Relaxed surfaces of Ge5Si11 (P1)

Miller indices refer to the conventional cell with roughly a = 6.8 Å, b = 10.4 Å, c = 10.4 Å, alpha = 81.8°, beta = 83.7°, gamma = 70.9°. A slab's termination, or an adsorbate's site, needn't be the most stable one. Unless it was free, the lattice is the bulk crystal's, which may come from another functional.

A (012) slab (30 Ge and 66 Si atoms), relaxed in r2SCAN with the first 38 atoms held:
96
Lattice="6.746 0 0 -1.1271 20.9417 0 0 0 27.9025" pbc="T T F"
Ge 5.6 12.579 11.206
Si 3.382 0.906 11.412
Si 0.023 3.953 11.491
Si 3.344 13.208 11.681
Si 0.021 16.288 11.786
Ge 4.499 4.593 11.99
Si 1.094 7.614 12.105
Ge 4.504 16.892 12.257
Si 1.122 20.009 12.372
Si 5.629 8.257 12.624
Ge 2.225 11.358 12.711
Si 3.355 2.708 12.94
Si -1.105 20.623 12.861
Si -0.043 11.933 13.235
Ge 3.347 14.99 13.273
Si 1.137 3.318 13.471
Si 4.477 6.423 13.552
Si 1.083 15.594 13.763
Ge 4.481 18.756 13.825
Si 2.25 7.008 14.075
Si 5.616 10.057 14.167
Si 2.216 19.317 14.336
Si 0.033 1.455 14.419
Si 3.388 10.663 14.694
Si -0.041 13.759 14.724
Ge 4.515 2.059 14.937
Si 1.145 5.132 14.982
Si 4.488 14.333 15.289
Ge 1.14 17.413 15.322
Ge 5.634 5.745 15.544
Si 2.243 8.814 15.622
Ge 3.353 0.147 15.937
Ge 5.581 18.008 15.867
Si 0.007 9.416 16.143
Si 3.395 12.463 16.222
Si 1.097 0.776 16.412
Si 4.52 3.856 16.517
Ge 1.125 13.102 16.721
Ge 0.974 8.343 7.189
Ge 0.732 16.859 7.298
Si 3.65 20.841 7.446
Si 4.279 10.737 7.57
Si 3.264 8.572 7.775
Ge 5.199 2.396 7.867
Si 0.428 3.849 7.905
Si 1.559 20.649 8.342
Si 2.936 3.483 8.353
Ge 0.065 6.28 8.457
Si 5.621 15.775 8.45
Si 2.527 11.791 8.556
Si 3.187 15.881 8.596
Si 0.137 18.795 8.749
Si 4.528 7.001 8.983
Ge 0.962 10.097 9.044
Si 4.608 19.527 9.231
Si 2.149 1.624 9.518
Si 5.49 10.747 9.605
Si 2.328 13.897 9.64
Si -0.074 2.211 9.959
Si 3.31 5.213 9.951
Ge -0.003 14.471 10.141
Si 3.463 17.62 10.196
Si 1.122 5.826 10.58
Ge 4.51 8.831 10.617
Ge 1.19 18.182 10.835
Si 5.617 0.293 10.894
Ge 2.201 9.486 11.125
Si 4.474 16.116 16.853
Ge 2.265 4.512 16.992
Si 5.577 7.565 17.095
Si 2.261 16.827 17.352
Ge 5.567 19.875 17.395
Si 3.328 8.139 17.641
Si 0.006 11.235 17.713
Ge 1.184 2.53 17.999
Si 3.341 20.487 18.008
Si 4.492 11.836 18.24
Si 1.212 14.964 18.284
Si 5.656 3.15 18.453
Ge 2.147 6.243 18.742
Si 5.779 15.624 18.827
Si 2.127 18.684 18.94
Si -0.215 6.989 19.174
Si 3.615 9.855 19.268
Si 4.247 13.959 19.284
Ge 1.087 9.982 19.482
Si -0.099 19.382 19.473
Si 4.817 1.284 19.579
Ge 5.088 5.087 19.703
Si 0.653 0.785 20.092
Si 2.565 2.259 20.087
Si 3.389 17.124 20.116
Ge 2.403 14.877 20.437
Si 5.623 17.398 20.396
Ge 5.877 8.91 20.636
Ge 2.909 4.8 20.797

A (111) slab (40 Ge and 88 Si atoms), relaxed in r2SCAN with the first 44 atoms held:
128
Lattice="11.6838 0 0 -5.1951 19.943 0 0 0 25.4162" pbc="T T F"
Si 9.046 0.859 10.72
Ge 1.999 5.802 10.733
Si 6.448 10.83 10.72
Ge -0.598 15.773 10.733
Si 0.005 4.57 11.229
Si -2.592 14.542 11.229
Si 4.552 9.54 11.27
Si 1.954 19.511 11.27
Si 7.143 4.148 11.418
Si 4.545 14.12 11.418
Ge 0.005 9.156 11.456
Ge -2.592 19.128 11.456
Si -1.95 7.854 11.941
Si -4.548 17.826 11.941
Ge 5.191 2.869 11.979
Ge 2.593 12.841 11.979
Ge 0.695 2.475 12.148
Ge -1.903 12.446 12.148
Si 5.202 7.431 12.158
Si 2.604 17.403 12.158
Ge 10.361 1.199 12.687
Si 3.279 6.18 12.73
Ge 7.763 11.171 12.687
Si 0.682 16.152 12.73
Si 5.851 0.731 12.863
Ge -1.253 5.768 12.87
Si 3.253 10.702 12.863
Ge -3.851 15.739 12.87
Ge 8.42 4.48 13.422
Si 1.332 9.467 13.44
Ge 5.822 14.452 13.422
Si -1.266 19.438 13.44
Si 3.908 4.086 13.619
Ge 8.418 9 13.574
Si 1.311 14.058 13.619
Ge 5.821 18.971 13.574
Si 1.999 2.805 14.145
Si 6.453 7.744 14.141
Si -0.598 12.777 14.145
Si 3.856 17.716 14.141
Si 9.093 2.374 14.336
Si 1.984 7.364 14.32
Si 6.495 12.345 14.336
Si -0.613 17.336 14.32
Ge -0.911 14.938 7.04
Si 6.199 10.054 7.182
Ge -0.096 2.906 7.386
Si 1.868 17.86 7.503
Ge 0.305 7.085 7.602
Ge -2.392 19.464 7.628
Ge -2.595 16.946 7.654
Si 4.86 12.221 7.804
Ge 1.377 4.785 7.866
Si 4.765 14.644 7.864
Si 3.271 19.618 7.874
Si 7.268 1.644 8.177
Si 4.998 8.351 8.215
Ge -2.133 13.139 8.15
Si -1.675 10.801 8.343
Si 6.759 15.982 8.348
Si 5.029 1.083 8.412
Si 5.445 6.016 8.385
Si 0.857 0.897 8.527
Si 2.759 15.853 8.533
Si -1.573 6.331 8.817
Si 2.891 11.488 8.782
Si 3.462 4.792 9.041
Ge 7.855 9.817 9.023
Si 0.681 14.708 8.964
Ge 5.313 19.618 9.106
Si 10.396 4.059 9.245
Si 3.18 9.256 9.306
Si 0.768 19.058 9.283
Si 7.738 14.124 9.353
Ge -1.36 17.915 9.748
Si 8.393 2.93 9.805
Ge 1.255 7.92 9.77
Si 3.932 2.586 9.916
Si 1.228 12.608 9.941
Si 5.818 12.905 9.9
Si 8.433 7.575 9.956
Si 5.829 17.419 9.992
Si -0.657 11.272 10.439
Si 2.01 1.327 10.522
Si 6.505 6.282 10.502
Si 3.886 16.227 10.581
Ge 4.538 11.076 14.809
Ge 7.183 0.972 14.894
Si 0.037 6.041 14.854
Si -2.463 16.035 14.85
Si 2.77 0.807 15.023
Si 7.007 5.654 15.032
Si 0.04 10.672 15.02
Si 4.639 15.723 15.06
Si 2.719 14.395 15.547
Ge -4.314 19.396 15.487
Si 5.14 4.336 15.609
Ge -1.952 9.371 15.618
Si 0.588 3.933 15.798
Si 5.245 9.017 15.78
Si -1.754 13.963 15.793
Si 2.632 18.713 15.912
Si 10.234 2.658 16.35
Si 3.252 7.902 16.317
Si 7.794 12.995 16.3
Si 3.189 12.265 16.419
Si 0.532 17.513 16.387
Si 6.09 2.349 16.583
Ge -1.412 7.112 16.567
Ge -3.492 17.384 16.555
Si 4.387 0.613 16.714
Si 8.568 5.375 16.713
Si 3.48 5.625 16.714
Ge 10.707 0.291 16.773
Ge 8.044 10.697 16.837
Si 0.88 15.15 16.777
Si 1.147 11.231 17.006
Si 5.875 16.399 17.003
Si 4.383 18.361 17.576
Si 0.691 7.155 17.654
Ge 5.234 12.308 17.685
Si -1.266 18.472 17.671
Si 6.065 9.995 17.811
Ge -0.323 13.358 17.834
Ge 8.296 3.297 17.888
Ge 1.593 4.871 17.863
Si 1.912 9.062 17.929
Ge 6.678 14.254 18.182

A (110) slab (20 Ge and 44 Si atoms), relaxed in r2SCAN with the first 22 atoms held:
64
Lattice="10.3042 0 0 -0.7362 10.2779 0 0 0 26.3667" pbc="T T F"
Si 3.648 1.761 11.19
Si 9.624 2.906 11.253
Ge 6.663 6.39 11.536
Si 2.223 7.535 11.673
Si 0.056 0.756 11.916
Ge 5.867 1.918 12.064
Si 2.937 5.382 12.335
Si 8.893 6.513 12.41
Ge 5.858 9.976 12.752
Si 2.221 0.886 12.852
Si 9.566 4.365 13.106
Ge 5.145 5.54 13.261
Si 2.217 9.007 13.535
Ge 8.138 10.18 13.589
Si 5.911 3.381 13.952
Ge 1.472 4.53 14.035
Ge 8.878 7.974 14.312
Si 4.389 9.15 14.46
Si 2.206 2.341 14.712
Si 8.107 3.552 14.77
Si 5.145 7.022 15.148
Si 0.786 8.176 15.224
Ge 6.405 7.953 7.118
Ge 1.219 2.204 7.38
Ge 3.675 2.937 7.482
Si 1.665 7.729 7.997
Si 5.299 1.377 8.096
Si 4 7.087 8.099
Si 7.627 1.363 8.222
Ge 7.927 6.331 8.241
Si 0.921 10.03 8.372
Si 4.348 4.834 8.811
Si 0.071 6.046 8.823
Ge 7.321 9.379 9.134
Ge 3.768 0.144 9.417
Si 0.771 3.713 9.461
Si 6.592 4.88 9.635
Si 9.608 9.514 10.044
Si 3.78 8.29 10.112
Ge 7.399 2.694 10.276
Si 2.902 3.94 10.484
Si 0.027 7.398 10.795
Si 5.943 8.536 10.896
Ge 8.767 1.39 15.466
Ge 4.43 2.498 15.601
Si 1.51 5.997 15.928
Si 7.345 7.258 16.06
Si 0.677 1.602 16.296
Si 5.215 0.358 16.359
Ge 8.125 5.063 16.696
Si 3.69 6.156 16.897
Si 0.665 9.771 16.956
Si 7.439 0.545 17.263
Si 4.342 3.836 17.64
Si 0.096 5.144 17.62
Si 2.762 10.197 17.95
Ge 6.794 3.577 18.157
Ge 7.113 8.542 18.167
Si 0.423 2.85 18.274
Si 2.6 7.806 18.325
Si 9.502 8.517 18.256
Si 2.749 2.256 18.61
Si 0.59 6.934 19.112
Ge 8.315 1.944 19.239

A (101) slab (20 Ge and 44 Si atoms), relaxed in r2SCAN with the first 23 atoms held:
64
Lattice="10.3034 0 0 -0.735 11.6606 0 0 0 24.9299" pbc="T T F"
Si 8.868 9.628 10.423
Ge 7.39 11.503 10.653
Si 7.374 4.402 10.802
Si 5.909 6.235 11.013
Ge 5.138 10.705 11.128
Ge 4.39 0.973 11.392
Ge 3.687 5.433 11.473
Si 2.192 7.295 11.72
Si 2.186 0.143 11.799
Ge 0.765 2.051 12.074
Si 0.011 6.511 12.179
Si 8.866 8.363 12.417
Ge 8.805 1.264 12.513
Si 7.328 3.129 12.789
Ge 6.642 7.568 12.871
Si 5.146 2.328 13.234
Si 5.164 9.436 13.152
Si 3.672 4.147 13.512
Ge 2.953 8.623 13.568
Ge 1.452 10.543 13.829
Si 1.482 3.379 13.942
Si 0.007 5.212 14.166
Si 9.554 9.706 14.222
Ge 7.386 4.828 7.069
Ge 5.221 11.062 7.39
Si 3.036 5.338 7.617
Ge 0.847 11.377 7.672
Si 5.37 5.9 7.899
Si 3.931 0.481 8.106
Si 9.278 6.413 8.347
Si 1.373 6.83 8.357
Ge -0.048 1.422 8.524
Si 8.144 8.468 8.535
Si 7.805 0.993 8.56
Ge 6.696 3.146 8.893
Si 6.009 7.739 9.126
Si 4.418 9.481 9.219
Si 4.443 2.351 9.368
Si 2.867 4.071 9.587
Si 2.188 8.63 9.693
Si 0.649 3.297 9.997
Si 0.727 10.476 9.987
Si 9.559 5.184 10.365
Ge 7.987 11.481 14.538
Si 8.134 4.442 14.587
Si 6.713 6.309 14.947
Si 5.757 10.775 15.026
Si 5.133 1.082 15.296
Si 4.486 5.546 15.299
Si 2.858 7.202 15.599
Si 2.981 0.054 15.738
Si 1.495 1.856 15.816
Si 9.524 1.56 15.872
Si 0.646 6.429 16.048
Ge -0.45 8.595 16.366
Ge 7.359 8.131 16.45
Si 8.38 3.364 16.692
Si 4.262 3.837 16.836
Si 3.411 9.061 16.865
Si 1.911 3.698 17.102
Ge 5.723 9.831 17.31
Ge 6.023 2.244 17.408
Ge 1.442 10.204 17.605
Si -0.023 4.801 17.723

A (10-1) slab (40 Ge and 88 Si atoms), relaxed in r2SCAN with the first 48 atoms held:
128
Lattice="12.9174 0 0 -5.8711 19.7528 0 0 0 24.3774" pbc="T T F"
Si -1.732 6.429 10.257
Si -4.668 16.305 10.257
Si 0.636 2.482 10.538
Si -2.3 12.358 10.538
Si 4.698 4.432 10.629
Si 1.762 14.309 10.629
Ge 7.049 0.551 10.901
Ge 11.181 2.526 10.911
Ge 4.114 10.428 10.901
Ge 8.246 12.402 10.911
Si -2.308 8.534 11.172
Si -5.243 18.41 11.172
Si 4.682 0.641 11.283
Si 1.747 10.517 11.283
Ge 4.121 6.581 11.543
Ge 1.185 16.457 11.543
Ge 8.237 8.617 11.581
Ge 5.302 18.494 11.581
Ge 10.583 4.709 11.811
Ge 7.647 14.586 11.811
Si 1.75 6.641 11.925
Si -1.185 16.518 11.925
Si 4.127 2.751 12.189
Si 1.191 12.628 12.189
Ge 8.189 4.707 12.272
Ge 5.254 14.584 12.272
Si 10.547 0.854 12.505
Si 7.611 10.73 12.505
Si 1.792 2.84 12.574
Si -1.144 12.716 12.574
Ge 1.176 8.789 12.847
Ge -1.759 18.665 12.847
Si 8.232 0.899 12.96
Si 5.297 10.775 12.96
Ge 7.621 6.887 13.198
Si -1.196 8.872 13.225
Ge 4.686 16.763 13.198
Si -4.132 18.749 13.225
Si 1.216 4.954 13.48
Si -1.72 14.83 13.48
Si 5.27 6.95 13.623
Si 2.335 16.826 13.623
Si 7.624 2.996 13.857
Ge -1.149 5.048 13.918
Si 4.688 12.873 13.857
Ge -4.084 14.924 13.918
Si 1.201 1.123 14.083
Si -1.734 11 14.083
Ge 4.852 5.974 7.046
Ge 2.096 15.914 7.033
Si 3.672 10.962 7.215
Si 6.479 1.137 7.371
Ge -2.92 10.623 7.427
Si 7.665 14.088 7.428
Ge 7.204 18.806 7.487
Si 11.494 3.943 7.649
Si -3.238 13.081 7.7
Ge 3.633 8.349 7.813
Ge 0.704 18.27 7.786
Si 1.727 11.836 8.131
Si 4.515 2.004 8.198
Si 6.888 16.275 8.273
Si 5.191 19.703 8.406
Si 3.562 4.201 8.497
Si 9.958 5.462 8.514
Ge 7.451 6.053 8.458
Si 7.923 10.245 8.467
Si 0.873 14.082 8.464
Ge 4.393 15.974 8.536
Si 10.251 2.191 8.729
Si 1.534 8.138 8.843
Si 6.926 12.304 8.79
Si -1.395 18.006 8.792
Si 1.005 4.151 8.896
Si -1.523 14.042 8.94
Ge 7.761 2.206 9.163
Ge 4.564 12.145 9.237
Si 3.395 0.268 9.257
Si 0.508 10.186 9.259
Si 7.096 8.274 9.495
Si 1.051 0.29 9.567
Si -1.824 10.269 9.612
Si 4.008 18.087 9.576
Si -2.306 16.127 9.838
Si 0.599 6.262 9.882
Si 4.753 8.319 9.981
Si 1.714 18.197 10.005
Si 7.043 4.354 10.152
Si 4.042 14.293 10.211
Si 5.288 3.092 14.272
Si 2.332 13.094 14.294
Si 4.744 9.054 14.53
Si 1.801 18.958 14.455
Ge 11.723 1.059 14.566
Ge 8.807 11.129 14.551
Si -1.65 7.231 14.833
Si -4.627 17.132 14.839
Si 2.411 9.164 14.92
Si -0.501 18.987 14.852
Si 4.564 5.216 15.178
Si 8.954 7.018 15.277
Si 1.369 11.222 15.347
Si 1.613 15.233 15.266
Si 5.97 17.307 15.25
Si 11.254 3.212 15.437
Si 2.161 5.25 15.611
Si 8.416 13.268 15.61
Si -0.81 15.054 15.634
Ge 7.982 9.128 15.728
Si 5.139 1.322 15.853
Si 8.787 3.164 15.95
Si 5.911 13.237 15.942
Si 1.183 7.469 15.989
Si -1.638 17.268 15.968
Ge 4.918 15.407 16.162
Ge 2.558 0.998 16.282
Ge 0.962 3.045 16.338
Ge -0.768 11.004 16.322
Si 6.243 6.298 16.391
Si 3.058 18.781 16.49
Ge 5.479 19.308 16.54
Si 7.635 1.05 16.564
Si 5.874 8.639 16.579
Ge -0.84 8.332 16.948
Ge -3.638 18.152 16.908
Ge 8.344 5.394 17.033
Si 2.869 16.265 17.03
Ge -2.168 13.323 17.055

A (10-1) slab (40 Ge and 88 Si atoms), relaxed in r2SCAN with the first 48 atoms held:
128
Lattice="12.9174 0 0 -5.8711 19.7528 0 0 0 24.3774" pbc="T T F"
Si -1.732 6.429 10.257
Si -4.668 16.305 10.257
Si 0.636 2.482 10.538
Si -2.3 12.358 10.538
Si 4.698 4.432 10.629
Si 1.762 14.309 10.629
Ge 7.049 0.551 10.901
Ge 11.181 2.526 10.911
Ge 4.114 10.428 10.901
Ge 8.246 12.402 10.911
Si -2.308 8.534 11.172
Si -5.243 18.41 11.172
Si 4.682 0.641 11.283
Si 1.747 10.517 11.283
Ge 4.121 6.581 11.543
Ge 1.185 16.457 11.543
Ge 8.237 8.617 11.581
Ge 5.302 18.494 11.581
Ge 10.583 4.709 11.811
Ge 7.647 14.586 11.811
Si 1.75 6.641 11.925
Si -1.185 16.518 11.925
Si 4.127 2.751 12.189
Si 1.191 12.628 12.189
Ge 8.189 4.707 12.272
Ge 5.254 14.584 12.272
Si 10.547 0.854 12.505
Si 7.611 10.73 12.505
Si 1.792 2.84 12.574
Si -1.144 12.716 12.574
Ge 1.176 8.789 12.847
Ge -1.759 18.665 12.847
Si 8.232 0.899 12.96
Si 5.297 10.775 12.96
Ge 7.621 6.887 13.198
Si -1.196 8.872 13.225
Ge 4.686 16.763 13.198
Si -4.132 18.749 13.225
Si 1.216 4.954 13.48
Si -1.72 14.83 13.48
Si 5.27 6.95 13.623
Si 2.335 16.826 13.623
Si 7.624 2.996 13.857
Ge -1.149 5.048 13.918
Si 4.688 12.873 13.857
Ge -4.084 14.924 13.918
Si 1.201 1.123 14.083
Si -1.734 11 14.083
Ge 4.851 5.974 7.044
Ge 2.098 15.911 7.041
Si 3.67 10.958 7.216
Si 6.478 1.138 7.371
Ge -2.916 10.617 7.425
Si 7.671 14.085 7.435
Ge 7.205 18.803 7.486
Si 11.491 3.944 7.643
Si -3.231 13.077 7.695
Ge 3.637 8.346 7.816
Ge 0.705 18.269 7.784
Si 1.726 11.832 8.132
Si 4.514 2.005 8.199
Si 6.889 16.27 8.273
Si 5.192 19.704 8.405
Si 3.56 4.203 8.497
Si 9.958 5.467 8.513
Ge 7.453 6.053 8.458
Si 7.927 10.243 8.467
Si 0.873 14.078 8.465
Ge 4.397 15.973 8.543
Si 10.251 2.192 8.728
Si 1.531 8.135 8.837
Si 6.927 12.3 8.791
Si -1.395 18.007 8.791
Si 1.005 4.152 8.895
Si -1.523 14.041 8.94
Ge 7.761 2.205 9.163
Ge 4.566 12.141 9.235
Si 3.395 0.267 9.257
Si 0.508 10.182 9.26
Si 7.097 8.273 9.496
Si 1.051 0.29 9.568
Si -1.822 10.269 9.613
Si 4.008 18.088 9.576
Si -2.305 16.126 9.839
Si 0.598 6.262 9.882
Si 4.755 8.319 9.983
Si 1.713 18.197 10.004
Si 7.043 4.355 10.152
Si 4.041 14.286 10.212
Si 5.289 3.089 14.272
Si 2.331 13.096 14.3
Si 1.804 18.954 14.449
Si 4.743 9.054 14.528
Ge 11.722 1.073 14.568
Ge 8.806 11.12 14.551
Si -1.649 7.231 14.832
Si -4.622 17.133 14.843
Si 2.412 9.165 14.92
Si -0.495 18.987 14.851
Si 4.564 5.215 15.176
Si 5.977 17.326 15.24
Si 8.957 7.016 15.277
Si 1.372 11.222 15.349
Si 1.614 15.234 15.266
Si 11.244 3.224 15.448
Si 2.165 5.248 15.61
Si 8.437 13.261 15.614
Si -0.808 15.056 15.634
Ge 7.981 9.121 15.73
Si 5.149 1.321 15.857
Si 8.783 3.168 15.947
Si 5.948 13.319 15.88
Si 1.188 7.467 15.987
Si -1.634 17.273 15.967
Ge 4.912 15.451 16.183
Ge 2.571 0.999 16.285
Ge -0.767 11.003 16.321
Ge 0.969 3.044 16.351
Si 6.238 6.301 16.389
Si 3.053 18.792 16.484
Ge 5.476 19.317 16.539
Si 7.627 1.062 16.562
Si 5.87 8.644 16.58
Ge -0.835 8.329 16.947
Ge -3.631 18.157 16.91
Ge 8.339 5.395 17.03
Si 2.853 16.283 17.038
Ge -2.147 13.325 17.067

A (1-10) slab (30 Ge and 66 Si atoms), relaxed in r2SCAN with the first 38 atoms held:
96
Lattice="10.3042 0 0 -2.2088 13.8666 0 0 0 27.8734" pbc="T T F"
Ge 6.666 2.74 11.25
Si 8.151 4.616 11.335
Ge 2.2 10.178 11.568
Ge 3.718 12.1 11.628
Si 0.012 3.817 11.841
Si 1.439 5.693 11.949
Si 5.948 11.355 12.101
Si 7.4 13.213 12.214
Ge 3.658 4.963 12.454
Ge 5.188 6.872 12.504
Si -0.722 12.45 12.727
Si 2.944 0.443 12.774
Si 7.415 6.109 13.017
Si 8.864 7.967 13.121
Si 2.922 13.614 13.294
Ge 6.643 1.605 13.412
Si 0.741 7.216 13.612
Si 2.2 9.074 13.699
Si 8.877 0.851 13.894
Si -0.002 2.727 13.936
Si 4.405 8.386 14.179
Ge 5.933 10.23 14.219
Ge 2.212 1.972 14.48
Si 3.702 3.85 14.568
Si 8.145 9.483 14.781
Si -0.728 11.364 14.838
Si 5.898 3.176 15.061
Si 7.357 5.027 15.112
Si 1.444 10.582 15.351
Ge 2.913 12.479 15.396
Ge 9.568 4.25 15.647
Si 0.728 6.151 15.719
Ge 5.193 11.801 15.928
Si 6.679 13.678 16.012
Ge 2.936 5.373 16.246
Ge 4.455 7.295 16.305
Si -1.461 12.879 16.518
Si 2.175 0.888 16.627
Ge 4.694 2.249 7.183
Si 8.597 4.195 7.385
Si -1.351 9.185 7.428
Ge 2.921 9.331 7.447
Si 2.01 5.295 7.939
Si 0.646 10.247 7.882
Si 6.934 2.625 7.977
Ge 4.602 11.117 8.132
Si 7.098 10.691 8.336
Si 0.351 3.778 8.444
Si 4.121 4.317 8.479
Si 8.256 12.656 8.713
Si 0.233 12.322 8.813
Si 3.983 0.315 8.865
Ge 5.705 6.027 9.043
Si 8.068 5.644 9.18
Si -0.901 7.631 9.187
Si 3.806 13.067 9.441
Ge 7.497 1.042 9.582
Ge 1.345 6.784 9.739
Si 2.888 8.67 9.815
Si 9.706 0.429 10.139
Si 0.83 2.273 10.159
Si 5.064 7.943 10.342
Si 6.596 9.778 10.475
Si 3.026 1.521 10.669
Ge 4.411 3.475 10.741
Ge 8.844 9.086 10.999
Si 0.016 11.048 10.951
Si 6.663 6.472 16.863
Si 8.124 8.389 16.867
Ge 4.364 0.093 17.116
Ge 5.834 2.063 17.196
Si 0.035 7.712 17.352
Si 1.566 9.557 17.478
Si 8.078 1.306 17.717
Si 9.524 3.134 17.77
Si 3.73 8.809 18.044
Si 1.407 2.499 18.239
Ge 5.303 10.673 18.17
Si 2.802 4.372 18.428
Si 7.574 9.823 18.644
Si -1.429 11.841 18.658
Ge 0.931 11.471 18.796
Si 4.844 3.281 19.027
Ge 6.459 5.143 19.062
Si 8.786 4.788 19.186
Si 2.504 13.164 19.401
Si -0.363 6.774 19.516
Si 6.302 13.675 19.454
Si 2.036 6.326 19.618
Si 1.938 1.007 19.904
Si 4.618 12.185 19.949
Ge 6.029 7.306 20.052
Ge 3.595 8.076 20.388
Si 8.118 8.359 20.482
Ge -1.927 13.217 20.632
Ge 4.167 1.38 20.695

A (-231) slab (60 Ge and 132 Si atoms), relaxed in r2SCAN with the first 64 atoms held:
192
Lattice="16.0567 0 0 -6.6117 21.3739 0 0 0 23.718" pbc="T T F"
Si 10.335 5.372 10.847
Ge 6.119 15.06 10.845
Ge 0.006 0.002 10.892
Si 13.683 0.317 10.894
Ge 6.552 1.346 10.878
Si 4.182 1.693 10.887
Ge 13.241 2.676 10.906
Ge 10.815 3.023 10.888
Si 3.781 4.021 10.883
Si 1.441 4.325 10.926
Si 7.999 5.706 10.887
Ge 0.953 6.664 10.918
Ge -1.467 7.026 10.889
Si 7.557 8.032 10.891
Si 5.217 8.356 10.868
Si -1.931 9.389 10.884
Si 11.791 9.719 10.917
Si 4.714 10.654 10.884
Ge 2.347 11.041 10.919
Si 11.339 12.034 10.901
Si 8.999 12.369 10.915
Si 1.872 13.4 10.883
Si -0.466 13.687 10.862
Si 8.482 14.67 10.891
Ge -0.93 16.043 10.891
Si -3.303 16.394 10.902
Si 5.648 17.414 10.892
Si 3.303 17.707 10.885
Si -3.829 18.684 10.895
Si 9.894 19.014 10.873
Si 2.883 20.035 10.889
Ge 0.505 20.348 10.864
Si 3.264 0.706 12.832
Si 9.91 1.971 12.832
Si 0.478 3.351 12.849
Si 7.067 4.717 12.831
Si 4.729 5.004 12.809
Si 13.677 5.987 12.839
Ge 11.314 6.377 12.792
Ge 4.265 7.36 12.839
Si 1.892 7.711 12.85
Si 10.843 8.731 12.84
Si 8.498 9.024 12.832
Si 1.366 10.001 12.842
Si -0.967 10.331 12.82
Si 8.078 11.352 12.836
Ge 5.7 11.665 12.812
Ge -1.411 12.693 12.839
Si -3.791 13.008 12.842
Ge 5.135 14.037 12.825
Si 2.766 14.384 12.834
Ge 9.399 15.714 12.836
Si 2.364 16.712 12.83
Si 8.918 18.063 12.795
Si 6.582 18.397 12.835
Ge -2.884 19.717 12.837
Si 6.141 20.723 12.839
Si 3.8 21.047 12.815
Si 0.929 1.036 12.864
Ge 7.543 2.358 12.866
Si 14.194 3.686 12.863
Ge -4.232 15.366 12.853
Si 0.025 17.016 12.873
Ge -0.463 19.355 12.866
Ge 2.123 10.894 6.536
Ge -3.416 16.083 6.537
Ge 10.551 2.815 6.593
Si 5.974 14.821 6.649
Ge 0.351 20.207 6.645
Si 0.113 0.188 6.672
Si 1.105 6.804 6.725
Si 7.687 8.245 6.685
Ge 11.601 12.249 6.658
Ge 2.923 20.303 6.656
Si 3.916 4.19 6.761
Si -1.746 9.534 6.806
Si -0.573 13.584 6.918
Ge -3.914 18.388 7.327
Si 6.403 1.005 7.434
Ge 12.884 2.517 7.361
Si 10.151 5.071 7.411
Si 4.347 10.511 7.404
Si 9.328 12.515 7.413
Si 8.167 14.475 7.419
Ge 5.501 17.038 7.42
Si 10.042 19.411 7.438
Si 13.998 0.467 7.477
Si 4.347 2.024 7.511
Si 1.752 4.698 7.479
Si 8.11 6.08 7.452
Ge -1.104 7.336 7.475
Si 5.503 8.534 7.469
Si 12.152 10.051 7.495
Si 1.605 13.041 7.515
Si -1.227 15.729 7.502
Si 3.417 18.128 7.484
Si 0.835 0.925 8.841
Si 5.198 14.169 8.824
Si -0.401 19.456 8.841
Si 10.033 1.97 8.871
Ge 7.654 2.389 8.883
Ge 0.48 3.314 8.923
Si 14.176 3.731 8.937
Si 4.671 4.927 8.898
Si 13.65 5.993 8.92
Si 11.341 6.356 8.931
Ge 1.925 7.663 8.87
Ge 10.82 8.702 8.923
Si 8.414 8.899 8.871
Ge 1.409 10.096 8.864
Si -1.024 10.369 8.911
Ge 5.628 11.785 8.935
Si -1.438 12.703 8.936
Si -3.797 12.982 8.935
Si 2.847 14.403 8.939
Ge -4.157 15.39 8.894
Ge 9.466 15.737 8.946
Si 2.289 16.708 8.95
Si -0.022 17.122 8.912
Si 3.761 20.959 8.891
Si 3.179 0.677 8.975
Si 7.015 4.707 8.965
Si 4.295 7.264 8.976
Ge 8.035 11.281 8.959
Si 8.931 18.064 8.959
Si 6.632 18.388 9.002
Ge -2.767 19.746 8.994
Si 6.088 20.658 8.987
Si 13.222 2.587 14.725
Si 7.488 8.008 14.729
Si -0.98 15.962 14.737
Si 9.361 21.367 14.729
Si 13.647 0.279 14.804
Si 6.572 1.329 14.821
Si 4.264 1.656 14.77
Ge 10.847 2.966 14.827
Ge 3.733 3.989 14.794
Ge 10.377 5.425 14.838
Si 7.956 5.7 14.815
Ge 0.951 6.622 14.825
Ge -1.456 7.057 14.794
Si -1.929 9.384 14.757
Si 11.812 9.709 14.767
Ge 4.713 10.644 14.825
Ge 2.292 11.033 14.829
Si 11.282 12.006 14.782
Si 8.94 12.299 14.823
Si 1.823 13.393 14.767
Si 8.465 14.617 14.794
Si -3.297 16.397 14.841
Si 5.622 17.389 14.77
Si 3.264 17.649 14.814
Ge 9.905 19.021 14.795
Ge 2.834 20.018 14.8
Si 0.474 20.431 14.807
Si 1.339 4.245 14.854
Si 5.163 8.3 14.865
Si -0.513 13.662 14.855
Ge 6.101 15.027 14.87
Si -3.731 18.737 14.85
Si 1.031 1.355 16.23
Si 14.449 3.82 16.233
Si 5.023 5.371 16.209
Si 8.621 9.354 16.236
Si -3.45 13.33 16.155
Si 3.109 14.65 16.227
Si 0.336 17.141 16.224
Si 6.879 18.707 16.198
Si 10.705 0.026 16.255
Si 3.084 0.359 16.289
Ge 7.839 2.686 16.296
Si 13.313 5.803 16.335
Si 2.202 8.013 16.254
Si 10.673 8.346 16.281
Ge -0.637 10.664 16.269
Si 5.955 12.023 16.266
Ge 9.723 15.978 16.253
Ge -0.817 19.173 16.359
Si 7.192 4.902 16.919
Si 4.364 7.476 16.931
Si -1.309 12.856 16.94
Si -4.089 15.456 16.867
Si 6.262 20.845 16.886
Si 0.578 3.51 17.001
Si 1.568 10.134 17.004
Si 5.242 14.117 16.973
Ge 10.11 2.186 17.142
Ge 8.182 11.569 17.076
Ge 2.571 16.844 17.061
Ge 9.08 18.221 17.067
Ge 11.076 6.138 17.209
Ge -3.155 19.49 17.153
